Relaxed crystal structures

La2PtGe (Amm2), relaxed in r2SCAN:
{"group": "Amm2", "cell": {"a": 4.397, "b": 4.22, "c": 11.413}, "sites": [["La", "2a", 0, 0, 0.137], ["La", "2b", 0.5, 0, 0.8629], ["Pt", "2a", 0, 0, 0.4123], ["Ge", "2b", 0.5, 0, 0.5733]]}
